Relaxed structures from a DFT study of these cases:
- N on O's site with added F near the interface of amorphous Al2O3 on amorphous InGaZnO4
- N on O's site near the interface of amorphous Al2O3 on amorphous InGaZnO4

They can include metastable forms and reference structures, such as a clean host or a free molecule. Learned potentials proposed many of the starting structures, and made any amorphous part.

A periodic cell (Al52FGa20In20NO157Zn20, charge +2), relaxed in r2SCAN:
271
Lattice="11 0 0 0 11 0 0 0 25.6374" pbc="T T T"
O 7.557 9.473 0.238
Ga 8.287 3.745 0.318
O 0.26 9.907 0.257
In 2.57 3.939 0.502
Zn 6.937 0.247 0.688
Zn 3.54 0.523 0.677
O 5.687 7.184 0.668
Ga 5.686 5.298 1.073
O 8.964 5.316 1.108
In 3.565 7.502 1.091
In 9.394 9.078 1.053
O 5.847 3.225 1.187
In 10.938 6.134 1.162
O 1.378 7.709 1.154
O 3.833 5.371 1.351
O 9.076 2.648 1.612
Zn 10.977 2.892 1.633
O 3.321 9.822 1.636
O 3.094 2.186 1.657
O 0.411 0.969 1.752
Zn 1.445 9.632 1.846
O 0.923 4.466 2.188
O 5.814 0.277 2.381
O 9.62 7.543 2.549
O 8.769 10.602 2.464
Ga 5.765 2.112 2.578
O 6.389 5.557 2.87
Zn 8.444 5.81 2.951
Ga 10.343 0.309 3.07
O 4.286 7.699 3.102
Ga 2.829 2.011 3.444
Zn 8.82 2.881 3.494
O 0.37 9.732 3.502
In 4.254 9.882 3.516
O 1.016 6.71 3.738
O 7.128 2.103 3.842
O 4.576 2.692 3.911
Zn 4.96 4.699 3.941
Ga 1.313 4.872 3.973
Ga 10.707 7.987 3.98
In 7.345 10.912 4.112
Zn 2.841 7.121 4.242
O 2.921 0.385 4.259
O 9.372 4.534 4.259
In 6.032 7.318 4.272
O 1.639 3.011 4.38
O 10.088 1.467 4.485
O 5.998 9.381 4.51
O 3.192 5.198 4.586
O 7.925 6.88 4.998
Zn 1.564 10.188 5.019
O 2.91 8.823 5.128
Ga 5.735 2.436 5.484
O 6.166 4.252 5.527
O 8.72 10.045 5.475
Zn 0.097 2.946 5.628
O 10.646 8.141 5.794
O 0.83 4.891 5.916
O 6.586 0.903 5.954
In 8.302 4.979 5.954
O 5.078 6.833 6.132
In 9.738 0.538 6.441
In 2.772 4.024 6.35
O 4.165 2.377 6.629
In 8.642 8.216 6.569
Zn 0.271 6.526 6.721
O 0.797 10.755 6.722
In 3.848 8.269 6.904
Zn 2.749 0.912 7.003
O 9.721 2.625 7.037
O 1.506 2.498 7.156
Zn 5.707 5.374 7.274
O 4.148 10.373 7.263
O 9.392 6.296 7.393
O 1.72 7.656 7.619
In 6.355 10.77 7.629
O 7.428 4.424 7.788
O 7.057 8.776 7.831
Ga 0.798 9.281 7.85
O 8.418 0.418 8.112
O 3.997 4.553 8.053
In 8.057 2.545 8.506
Ga 4.375 2.629 8.579
O 10.117 9.079 8.639
O 6.054 1.857 8.682
In 0.209 3.028 8.729
Zn 8.527 5.514 9.024
O 4.145 8.289 9.032
O 3.291 1.114 9.076
Ga 3.848 10.206 9.15
O 5.934 6.068 9.315
O 1.929 9.754 9.326
Zn 2.225 7.612 9.58
O 10.917 1.181 9.66
O 9.418 3.803 9.661
In 6.273 8.098 9.654
Ga 4.389 5.241 9.813
O 5.669 10.311 9.773
In 9.362 10.891 9.918
O 1.587 3.982 9.955
Zn 1.635 0.508 10.112
Ga 10.014 7.97 10.155
O 8.395 7.059 10.258
O 4.372 3.45 10.372
O 0.501 6.963 10.4
Zn 6.131 1.141 10.523
O 8.057 1.442 10.574
O 3.307 6.399 10.767
Ga 2.731 3.085 11.204
O 9.816 9.428 11.331
In 0.846 5.272 11.555
O 2.129 1.434 11.696
In 9.224 2.744 11.661
Ga 4.061 7.653 11.893
O 3.271 9.385 11.854
O 5.8 8.372 11.959
Zn 8.125 6.333 12.094
O 5.22 1.104 12.161
O 10.96 3.515 12.321
O 6.024 5.919 12.309
O 8.292 4.494 12.422
Zn 4.947 10.265 12.408
O 2.448 4.303 12.527
O 10.037 1.03 12.87
Ga 0.891 1.279 13.047
O 8.376 7.903 13.219
Ga 9.844 9.142 13.175
N 5.498 5.569 13.365
O 0.512 8.279 13.45
Ga 2.197 9.132 13.372
O 3.275 7.287 13.493
Zn 3.594 5.195 13.609
O 0.236 5.641 13.621
Ga 5.855 1.864 13.655
F 4.969 3.445 13.696
Ga 6.71 8.448 13.75
O 7.591 2.353 13.869
O 1.511 10.775 13.928
O 6.255 10.2 14.039
Al 0.16 3.947 14.117
Al 8.085 4.066 14.094
O 1.064 2.466 14.385
Al 0.514 6.97 14.68
O 9.53 9.995 14.74
In 9.306 1.125 14.89
O 9.562 3.569 14.898
O 7.666 5.555 14.972
O 3.114 9.227 15.069
O 5.771 7.586 15.156
O 5.266 1.38 15.356
Al 3.591 7.519 15.397
O 4.085 5.746 15.507
Al 5.889 5.695 15.519
O 1.92 6.744 15.666
Al 1.99 10.475 15.671
Al 6.183 10.902 15.684
O 10.2 7.278 15.773
O 3.076 3.448 15.871
Al 1.457 2.522 16.133
O 0.689 4.274 16.063
O 7.799 0.358 16.23
Al 2.436 5.072 16.197
Al 8.623 6.538 16.179
Al 9.852 9.02 16.248
O 2.346 1.025 16.329
Al 4.61 2.756 16.356
O 5.884 4.047 16.409
O 8.155 8.305 16.368
O 0.547 9.683 16.385
O 10.609 1.847 16.578
Al 9.868 3.541 16.749
O 5.517 9.707 16.766
Al 6.494 8.183 16.917
O 8.974 5.105 17.189
O 6.728 6.337 17.239
O 8.104 2.802 17.282
O 3.912 7.684 17.314
Al 7.271 4.342 17.519
O 2.78 10.187 17.712
Al 7.883 1.152 17.815
O 4.372 2.02 17.933
O 2.494 5.241 17.937
Al 4.222 9.311 17.896
O 1.585 2.596 18.092
Al 1.048 9.603 18.087
Al 2.704 1.093 18.163
Al 2.734 6.896 18.419
O 10.15 9.098 18.436
O 10.353 3.505 18.545
O 6.471 0.484 18.644
Al 10.904 1.764 18.639
O 1.367 7.967 18.595
Al 1.154 4.298 18.729
O 6.662 8.433 18.7
O 0.881 0.196 18.848
O 9.319 0.8 18.768
O 0.111 5.747 18.91
Al 7.176 6.736 19.135
Al 9.442 5.043 19.201
O 7.411 4.755 19.258
O 8.922 6.839 19.265
Al 10.682 7.437 19.257
Al 5.155 1.518 19.483
Al 9.479 10.275 19.635
O 4.547 9.338 19.672
Al 6.373 9.93 19.814
O 3.394 0.904 19.873
O 3.456 6.738 20.007
O 1.866 4.24 20.406
O 5.938 6.373 20.363
O 0.451 1.908 20.453
O 6.02 2.795 20.47
O 7.999 10.102 20.492
Al 0.956 0.192 20.732
Al 6.144 4.611 20.801
Al 4.844 7.751 20.795
O 5.595 0.345 20.895
O 9.726 4.735 20.935
O 2.077 9.778 20.863
O 0.086 7.497 20.99
Al 3.768 10.491 20.962
Al 2.94 5.47 21.12
O 10.441 10.333 21.07
Al 1.271 2.981 21.517
O 6.199 8.765 21.483
O 4.372 4.554 21.658
Al 6.61 1.653 21.841
Al 0.025 5.8 21.805
Al 1.654 8.182 21.785
O 3.596 8.244 22.038
Al 7.594 9.604 22.147
O 1.788 6.288 22.178
O 8.274 2.336 22.27
O 7.183 4.845 22.309
Al 8.877 4.191 22.405
O 0.975 0.47 22.544
O 2.669 2.451 22.534
O 0.369 3.959 22.641
O 3.867 10.944 22.768
Al 4.136 3.348 22.936
Al 10.593 10.232 22.878
O 6.998 0.093 23.021
O 9.058 9.072 23.006
O 5.604 2.377 23.144
O 9.77 5.939 23.097
Al 2.451 0.838 23.321
O 0.76 8.86 23.287
O 5.018 6.442 23.608
Al 6.571 5.754 23.712
Al 4.134 7.912 23.66
Al 9.266 7.456 23.778
Al 5.351 10.833 23.753
Al 8.701 1.716 23.892
O 9.992 0.523 24.206
O 9.3 3.54 24.238
O 7.569 7.161 24.208
Al 0.087 3.932 24.346
O 5.348 9.127 24.267
O 4.058 3.47 24.703
O 2.819 8.049 24.794
O 2.134 0.51 24.98
Al 5.709 2.638 25.035
Al 1.034 8.392 25.024
O 6.684 4.605 25.106
O 7.493 1.945 25.197
O 0.994 5.144 25.222
O 10.261 7.655 25.241
Al 6.544 8.218 25.21
O 5.194 0.803 25.253
O 0.589 2.572 25.353
Al 0.431 0.738 25.511

A periodic cell (Al52FGa20In20NO157Zn20, charge +2), relaxed in r2SCAN:
271
Lattice="11 0 0 0 11 0 0 0 25.6374" pbc="T T T"
O 7.59 9.511 0.226
Ga 8.302 3.778 0.337
O 0.287 9.944 0.262
In 2.583 3.968 0.524
O 5.702 7.197 0.636
Zn 6.994 0.286 0.727
Zn 3.576 0.55 0.704
Ga 5.7 5.319 1.093
O 8.979 5.352 1.106
In 3.586 7.534 1.087
In 9.419 9.112 1.069
O 5.881 3.259 1.185
In 10.961 6.172 1.203
O 1.405 7.746 1.151
O 3.847 5.405 1.343
O 9.09 2.678 1.618
O 3.341 9.832 1.619
O 3.108 2.216 1.656
Zn 10.988 2.916 1.662
O 0.423 0.996 1.767
Zn 1.465 9.663 1.869
O 0.938 4.487 2.19
O 5.813 0.303 2.363
O 8.767 10.651 2.44
Ga 5.768 2.138 2.573
O 9.617 7.573 2.553
O 6.39 5.584 2.878
Zn 8.44 5.838 2.96
Ga 10.344 0.335 3.082
O 4.296 7.714 3.097
Ga 2.826 2.037 3.446
Zn 8.822 2.906 3.51
O 0.357 9.748 3.499
In 4.256 9.895 3.517
O 0.993 6.725 3.705
O 7.133 2.118 3.823
O 4.573 2.715 3.888
Zn 4.955 4.727 3.968
Ga 1.306 4.885 3.984
Ga 10.695 8.006 4.002
In 7.352 10.938 4.117
O 2.897 0.384 4.202
Zn 2.826 7.133 4.212
O 9.339 4.57 4.267
In 6.026 7.34 4.303
O 1.612 3.018 4.366
O 10.071 1.486 4.488
O 6.005 9.405 4.494
O 3.172 5.216 4.573
O 7.924 6.92 5.012
Zn 1.564 10.204 5.021
O 2.901 8.829 5.108
Ga 5.704 2.444 5.479
O 6.143 4.256 5.529
O 8.735 10.054 5.464
Zn 0.085 2.96 5.642
O 10.646 8.146 5.813
O 6.582 0.919 5.928
O 0.809 4.906 5.902
In 8.242 5.007 5.959
O 5.066 6.827 6.138
In 2.755 4.059 6.373
In 9.732 0.547 6.459
O 4.111 2.34 6.553
In 8.64 8.247 6.605
Zn 0.24 6.514 6.75
O 0.78 10.749 6.717
In 3.807 8.245 6.898
Zn 2.699 0.935 6.999
O 9.696 2.625 7.029
O 1.461 2.521 7.152
O 4.126 10.378 7.226
Zn 5.612 5.362 7.357
O 9.359 6.307 7.408
O 1.706 7.645 7.609
In 6.309 10.812 7.616
O 7.393 4.425 7.788
O 7.02 8.829 7.828
Ga 0.746 9.248 7.827
O 3.957 4.503 8.044
O 8.385 0.408 8.116
In 8.046 2.544 8.471
Ga 4.345 2.693 8.502
O 6.023 1.866 8.583
O 10.062 9.025 8.615
In 0.197 3.031 8.76
Zn 8.485 5.505 9.031
O 4.144 8.304 9.007
O 3.261 1.155 9.052
Ga 3.785 10.212 9.085
O 5.902 6.062 9.287
O 1.895 9.759 9.273
O 10.862 1.143 9.592
O 9.391 3.797 9.638
Zn 2.223 7.607 9.589
In 6.248 8.092 9.611
O 5.563 10.383 9.825
In 9.293 10.892 9.947
Zn 1.577 0.509 10.043
O 1.663 3.847 9.981
Ga 9.943 7.875 10.129
Ga 4.659 5.226 10.326
O 8.277 7.024 10.28
O 4.516 3.354 10.372
O 0.453 6.903 10.363
Zn 6.038 1.383 10.478
O 7.992 1.477 10.568
O 3.172 6.349 10.748
Ga 2.846 2.952 11.162
O 9.723 9.36 11.282
In 1.157 5.274 11.529
O 2.151 1.337 11.666
In 9.161 2.811 11.651
O 3.252 9.212 11.723
Zn 4.862 10.259 11.805
Zn 7.552 6.186 12.033
Ga 4.175 7.433 11.972
O 5.825 8.493 11.951
O 5.13 1.098 12.127
O 5.393 5.872 12.061
O 10.922 3.623 12.217
O 2.763 4.167 12.525
O 8.023 4.393 12.46
O 10.08 1.028 12.751
Ga 0.904 1.242 12.996
Ga 9.816 8.98 13.083
O 8.312 7.783 13.227
O 0.58 8.306 13.339
Ga 2.293 9.157 13.3
Zn 4.209 4.921 13.43
O 3.239 7.317 13.527
Ga 6.042 1.407 13.62
O 0.516 5.583 13.587
Ga 6.717 8.602 13.646
F 5.742 3.569 13.735
O 7.721 2.055 13.807
O 1.573 10.785 13.932
Al 10.994 3.957 13.981
Al 7.666 3.873 14.13
O 6.507 10.364 14.08
O 0.866 2.455 14.35
Al 0.732 6.985 14.52
O 9.528 9.951 14.609
In 9.364 1.074 14.796
O 9.395 3.716 14.846
O 7.467 5.651 14.806
O 3.142 9.237 15.09
O 5.802 7.777 15.158
O 5.197 1.19 15.279
O 4.277 5.684 15.311
Al 3.633 7.517 15.321
O 10.31 7.307 15.489
Al 5.943 6.051 15.612
O 2.968 3.427 15.714
O 2.009 6.722 15.683
Al 2.026 10.473 15.667
Al 8.767 6.523 15.784
Al 6.29 10.878 15.767
Al 9.911 8.993 16.049
Al 1.328 2.529 16.081
N 6.628 3.752 16.117
O 0.623 4.281 16.101
Al 2.404 5.034 16.104
O 2.449 1.1 16.239
Al 4.089 2.191 16.227
O 7.883 0.4 16.301
O 8.271 8.194 16.363
O 0.516 9.746 16.39
O 10.557 1.889 16.545
O 5.456 3.527 16.549
Al 9.894 3.652 16.665
O 5.61 9.71 16.862
O 9.026 5.268 17.023
Al 6.631 8.221 17.006
O 6.572 6.309 17.294
O 3.949 7.671 17.265
O 8.086 2.917 17.389
Al 7.457 4.606 17.587
O 2.753 10.209 17.663
Al 7.914 1.217 17.864
O 4.248 1.803 17.941
O 2.549 5.213 17.855
Al 4.202 9.311 17.85
O 1.555 2.594 18.059
Al 1.007 9.608 18.106
Al 2.605 1.04 18.291
Al 2.771 6.874 18.362
O 10.324 3.573 18.513
O 1.419 7.967 18.551
O 10.237 9.129 18.596
O 6.497 0.542 18.665
Al 10.885 1.833 18.672
Al 1.204 4.319 18.692
O 0.911 0.249 18.836
O 9.344 0.858 18.816
O 6.826 8.456 18.76
O 0.185 5.77 18.946
O 7.558 4.855 19.321
Al 9.547 5.078 19.336
Al 7.296 6.808 19.318
Al 10.763 7.471 19.319
O 9.027 6.86 19.406
Al 5.123 1.508 19.499
O 4.578 9.346 19.622
Al 9.501 10.327 19.696
Al 6.397 9.972 19.828
O 3.317 0.899 19.989
O 3.492 6.744 19.97
O 6.023 2.819 20.443
O 1.926 4.251 20.374
O 5.965 6.383 20.395
O 0.474 1.959 20.459
O 8.01 10.195 20.532
Al 1.004 0.238 20.759
Al 4.865 7.77 20.777
O 2.063 9.768 20.846
O 5.576 0.356 20.893
Al 6.137 4.621 20.851
O 9.829 4.701 21.022
O 0.152 7.494 21.045
Al 3.767 10.445 21.014
Al 2.979 5.491 21.103
O 10.469 10.414 21.113
O 6.24 8.782 21.446
Al 1.327 3.02 21.523
O 4.4 4.569 21.656
Al 6.62 1.666 21.847
Al 1.681 8.212 21.815
Al 0.109 5.807 21.901
O 3.648 8.336 22.011
O 1.884 6.325 22.2
Al 7.61 9.635 22.169
O 8.28 2.361 22.274
O 7.207 4.879 22.318
Al 8.881 4.213 22.448
O 2.719 2.474 22.532
O 1.03 0.509 22.555
O 0.52 4.035 22.688
O 3.888 10.954 22.8
Al 10.627 10.278 22.907
O 6.992 0.119 23.018
Al 4.159 3.385 22.957
O 9.084 9.103 23.01
O 5.629 2.42 23.139
O 9.804 5.971 23.129
Al 2.495 0.881 23.348
O 0.79 8.9 23.302
O 5.036 6.475 23.533
Al 4.162 7.946 23.648
Al 6.585 5.794 23.725
Al 9.291 7.493 23.799
Al 5.369 10.859 23.787
Al 8.735 1.754 23.898
O 10.024 0.561 24.206
O 9.344 3.567 24.217
O 7.587 7.199 24.202
O 5.382 9.147 24.26
Al 0.128 3.97 24.373
O 4.082 3.505 24.715
O 2.844 8.071 24.774
O 2.166 0.552 25
Al 5.737 2.672 25.042
Al 1.06 8.425 25.042
O 6.704 4.634 25.098
O 7.525 1.982 25.194
O 1.013 5.192 25.248
Al 6.576 8.254 25.223
O 5.222 0.844 25.261
O 10.283 7.694 25.255
O 0.61 2.605 25.371
Al 0.465 0.772 25.537

A periodic cell (Al52FGa20In20NO157Zn20, charge +3, net moment 1 μB), relaxed in r2SCAN:
271
Lattice="11 0 0 0 11 0 0 0 25.6374" pbc="T T T"
Ga 8.266 3.743 0.12
O 7.584 9.473 0.2
O 0.282 9.896 0.219
In 2.599 3.969 0.495
Zn 3.537 0.546 0.711
O 5.714 7.19 0.652
Zn 6.873 0.159 0.773
In 9.415 9.089 1.042
Ga 5.691 5.305 1.093
In 3.606 7.541 1.085
O 1.42 7.722 1.138
O 5.812 3.228 1.168
O 8.996 5.22 1.179
In 0.014 6.146 1.225
O 3.842 5.405 1.327
Zn 0.097 2.88 1.611
O 9.145 3.018 1.625
O 3.323 9.826 1.631
O 0.27 0.966 1.688
O 3.017 2.206 1.66
Zn 1.448 9.636 1.835
O 0.956 4.472 2.191
O 5.74 0.286 2.387
O 8.723 10.626 2.413
O 9.608 7.524 2.523
Ga 5.786 2.13 2.574
O 6.391 5.567 2.871
Zn 8.412 5.858 3.043
Ga 10.303 0.285 3.08
O 4.29 7.711 3.103
Ga 2.832 2.046 3.47
O 0.339 9.723 3.466
In 4.219 9.892 3.541
Zn 8.863 2.915 3.573
O 7.208 2.062 3.728
O 0.988 6.706 3.67
O 4.592 2.7 3.892
Zn 4.966 4.722 3.976
Ga 1.315 4.873 3.994
Ga 10.682 7.976 3.982
In 7.325 10.923 4.121
O 2.864 0.389 4.22
Zn 2.818 7.122 4.209
O 9.359 4.589 4.292
In 6.003 7.344 4.321
O 10.081 1.483 4.449
O 1.598 3.017 4.375
O 5.973 9.408 4.523
O 3.18 5.207 4.574
O 7.909 6.91 5.002
Zn 1.523 10.193 5.017
O 2.866 8.82 5.103
O 8.731 10.062 5.444
Ga 5.66 2.46 5.527
O 6.166 4.245 5.518
Zn 0.102 2.98 5.671
O 10.624 8.143 5.782
O 6.582 0.954 5.915
O 0.829 4.938 5.914
In 8.255 4.998 5.991
O 5.033 6.822 6.143
In 9.705 0.577 6.436
In 2.764 4.113 6.42
O 4.091 2.377 6.578
In 8.629 8.262 6.607
O 0.75 10.775 6.703
Zn 0.236 6.543 6.762
In 3.783 8.259 6.901
Zn 2.683 0.961 6.989
O 9.669 2.657 6.99
O 1.458 2.563 7.172
O 4.119 10.399 7.196
Zn 5.622 5.399 7.381
O 9.35 6.323 7.401
O 1.68 7.677 7.626
In 6.299 10.839 7.612
O 7.375 4.439 7.811
O 7 8.854 7.82
Ga 0.734 9.287 7.838
O 8.39 0.423 8.103
O 3.978 4.523 8.085
In 8.046 2.556 8.484
O 6.018 1.869 8.61
Ga 4.341 2.701 8.555
O 10.05 9.044 8.613
In 0.228 3.096 8.777
O 3.239 1.174 9.024
Zn 8.472 5.535 9.036
O 4.108 8.34 8.999
Ga 3.763 10.25 9.053
O 5.897 6.119 9.288
O 1.871 9.822 9.26
O 9.414 3.835 9.604
Zn 2.204 7.663 9.633
In 6.213 8.152 9.627
O 10.838 1.236 9.672
O 5.528 10.397 9.832
In 9.311 10.896 9.937
O 1.643 3.929 10.037
Zn 1.568 0.564 10.06
Ga 9.943 7.9 10.146
Ga 4.638 5.248 10.291
O 8.275 7.061 10.253
O 4.491 3.378 10.405
O 0.461 6.954 10.431
Zn 6.068 1.345 10.523
O 8.015 1.496 10.546
O 3.168 6.361 10.737
Ga 2.813 3.034 11.22
O 9.784 9.389 11.29
In 9.31 2.785 11.561
O 2.185 1.378 11.669
In 1.138 5.358 11.659
O 3.097 9.164 11.716
Zn 4.644 10.283 11.806
O 5.412 5.882 12.033
Zn 7.51 6.203 11.971
Ga 4.139 7.44 11.964
O 5.702 8.558 11.985
O 5.099 1.081 12.148
O 10.97 3.669 12.276
O 8.066 4.38 12.335
O 2.763 4.241 12.592
O 10.125 1.058 12.736
Ga 0.95 1.222 13.012
O 8.164 7.875 13.071
Ga 9.738 8.945 13.086
Ga 2.179 9.027 13.334
Zn 4.276 4.968 13.421
O 3.216 7.279 13.514
O 0.442 8.23 13.548
Ga 6.006 1.255 13.668
O 7.696 1.918 13.709
O 0.371 5.615 13.73
Ga 6.592 8.592 13.698
F 5.861 3.623 13.899
Al 7.728 3.687 13.899
O 1.551 10.721 13.89
Al 0.023 3.929 14.073
O 6.33 10.359 14.198
O 0.969 2.445 14.348
O 9.504 9.938 14.592
In 9.382 1.053 14.779
O 9.363 3.526 14.813
N 7.369 5.444 14.795
Al 0.533 6.946 14.802
O 8.311 6.208 14.987
O 3.098 9.188 15.091
O 5.819 7.65 15.231
O 4.159 5.684 15.303
Al 3.598 7.488 15.31
O 5.393 1.447 15.442
Al 2.004 10.461 15.626
O 1.984 6.712 15.739
O 3.095 3.399 15.801
Al 5.767 5.812 15.945
Al 6.269 10.964 15.886
Al 1.44 2.47 16.084
O 0.637 4.21 16.064
Al 2.423 5.007 16.079
O 10.369 7.357 16.059
Al 9.903 9.121 16.118
O 7.942 0.283 16.307
O 2.369 0.998 16.309
Al 4.612 2.757 16.406
O 0.521 9.811 16.415
O 10.597 1.801 16.533
O 8.288 8.454 16.569
Al 9.844 3.47 16.67
O 5.791 4.146 16.72
Al 8.904 6.758 16.892
Al 6.589 8.292 16.939
O 5.54 9.739 16.857
O 8.937 4.992 17.156
O 8.088 2.721 17.314
O 6.814 6.442 17.299
O 4.029 7.598 17.284
Al 7.311 4.225 17.629
O 2.809 10.153 17.725
O 2.561 5.165 17.847
Al 7.975 1.086 17.868
O 4.36 1.974 17.949
Al 4.226 9.247 17.907
O 1.601 2.562 18.064
Al 1.077 9.604 18.105
Al 2.708 1.041 18.164
Al 2.806 6.818 18.339
O 10.367 3.461 18.515
O 1.476 7.93 18.519
O 10.309 9.099 18.615
O 6.511 0.48 18.662
Al 10.949 1.746 18.652
Al 1.214 4.257 18.664
O 9.388 0.776 18.839
O 8.99 6.833 18.838
O 6.71 8.45 18.761
O 0.96 0.214 18.869
O 0.161 5.709 18.869
Al 7.193 6.749 19.147
Al 9.514 4.963 19.164
Al 10.839 7.429 19.202
O 7.475 4.794 19.307
Al 5.16 1.496 19.484
O 4.578 9.332 19.69
Al 9.534 10.252 19.704
Al 6.404 9.943 19.844
O 3.434 0.863 19.901
O 3.521 6.706 19.955
O 6.022 2.831 20.423
O 1.911 4.231 20.362
O 5.998 6.397 20.399
O 0.479 1.913 20.473
O 8.036 10.075 20.523
Al 0.98 0.202 20.762
Al 6.159 4.631 20.821
Al 4.871 7.76 20.794
O 5.675 0.37 20.934
O 9.716 4.782 20.913
O 0.101 7.469 20.945
O 2.062 9.752 20.853
Al 3.752 10.436 20.982
Al 2.973 5.466 21.08
O 10.463 10.367 21.137
Al 1.308 3.004 21.503
O 6.21 8.791 21.528
O 4.402 4.559 21.656
Al 6.613 1.73 21.776
Al 0.054 5.8 21.794
Al 1.661 8.168 21.774
O 3.614 8.269 22.011
O 1.827 6.293 22.135
Al 7.635 9.586 22.171
O 8.272 2.32 22.263
O 7.201 4.831 22.313
Al 8.902 4.179 22.413
O 2.689 2.459 22.528
O 1.024 0.443 22.58
O 0.394 3.996 22.609
O 3.895 10.946 22.771
Al 4.153 3.35 22.928
Al 10.633 10.208 22.906
O 9.087 9.053 23.022
O 7.127 0.117 23.112
O 5.614 2.35 23.133
O 9.814 5.989 23.058
Al 2.489 0.855 23.343
O 0.768 8.807 23.282
O 5.05 6.478 23.56
Al 4.161 7.942 23.639
Al 6.588 5.767 23.697
Al 5.385 10.86 23.748
Al 8.486 1.384 23.788
Al 9.304 7.453 23.796
O 9.959 0.462 24.178
O 9.307 3.689 24.191
O 7.604 7.145 24.218
O 5.389 9.149 24.244
Al 0.087 3.951 24.325
O 4.071 3.466 24.688
O 2.854 8.063 24.776
O 2.148 0.535 24.997
Al 5.696 2.624 25.049
Al 1.066 8.371 25.022
O 6.674 4.628 25.096
O 7.525 1.959 25.202
O 1.005 5.141 25.231
Al 6.567 8.214 25.191
O 5.212 0.802 25.26
O 0.546 2.559 25.3
O 10.274 7.62 25.279
Al 0.411 0.734 25.465
